Relaxed structures: K3In2Br5

In K3In2Br5, every In atom was replaced by Na, Au or Tl. Each began in the structure of K3In2Br5, and the atoms and the lattice relaxed within its symmetry.

K3Na2Br5 (I4/mmm), relaxed in r2SCAN (VASP):
{"group": "I4/mmm", "cell": {"a": 4.526, "c": 31.705}, "sites": [["Br", "2b", 0, 0, 0.5], ["Br", "4e", 0, 0, 0.0998], ["Br", "4e", 0, 0, 0.3052], ["K", "2a", 0, 0, 0], ["K", "4e", 0, 0, 0.2], ["Na", "4e", 0, 0, 0.4013]]}

K3Na2Br5 (I4/mmm), relaxed in PBEsol (VASP):
{"group": "I4/mmm", "cell": {"a": 4.496, "c": 31.513}, "sites": [["Br", "2b", 0, 0, 0.5], ["Br", "4e", 0, 0, 0.0997], ["Br", "4e", 0, 0, 0.3051], ["K", "2a", 0, 0, 0], ["K", "4e", 0, 0, 0.1999], ["Na", "4e", 0, 0, 0.4016]]}

K3Au2Br5 (I4/mmm), unstable to distortion according to a learned potential, relaxed in PBEsol (VASP):
{"group": "I4/mmm", "cell": {"a": 4.406, "c": 29.752}, "sites": [["Au", "4e", 0, 0, 0.4075], ["Br", "2b", 0, 0, 0.5], ["Br", "4e", 0, 0, 0.0991], ["Br", "4e", 0, 0, 0.314], ["K", "2a", 0, 0, 0], ["K", "4e", 0, 0, 0.2004]]}

K3Tl2Br5 (I4/mmm), relaxed in PBEsol (VASP):
{"group": "I4/mmm", "cell": {"a": 4.635, "c": 32.766}, "sites": [["Br", "2b", 0, 0, 0.5], ["Br", "4e", 0, 0, 0.0997], ["Br", "4e", 0, 0, 0.2996], ["K", "2a", 0, 0, 0], ["K", "4e", 0, 0, 0.1993], ["Tl", "4e", 0, 0, 0.4]]}

K3Na2Br5 (I4/mmm), held on the lattice of K3In2Br5, relaxed in r2SCAN (VASP):
{"group": "I4/mmm", "cell": {"a": 4.677, "c": 33.076}, "sites": [["Br", "2b", 0, 0, 0.5], ["Br", "4e", 0, 0, 0.099], ["Br", "4e", 0, 0, 0.3053], ["K", "2a", 0, 0, 0], ["K", "4e", 0, 0, 0.1983], ["Na", "4e", 0, 0, 0.4016]]}

K3Na2Br5 (I4/mmm), held on the lattice of K3In2Br5, relaxed in PBEsol (VASP):
{"group": "I4/mmm", "cell": {"a": 4.614, "c": 32.633}, "sites": [["Br", "2b", 0, 0, 0.5], ["Br", "4e", 0, 0, 0.0992], ["Br", "4e", 0, 0, 0.305], ["K", "2a", 0, 0, 0], ["K", "4e", 0, 0, 0.1985], ["Na", "4e", 0, 0, 0.4015]]}
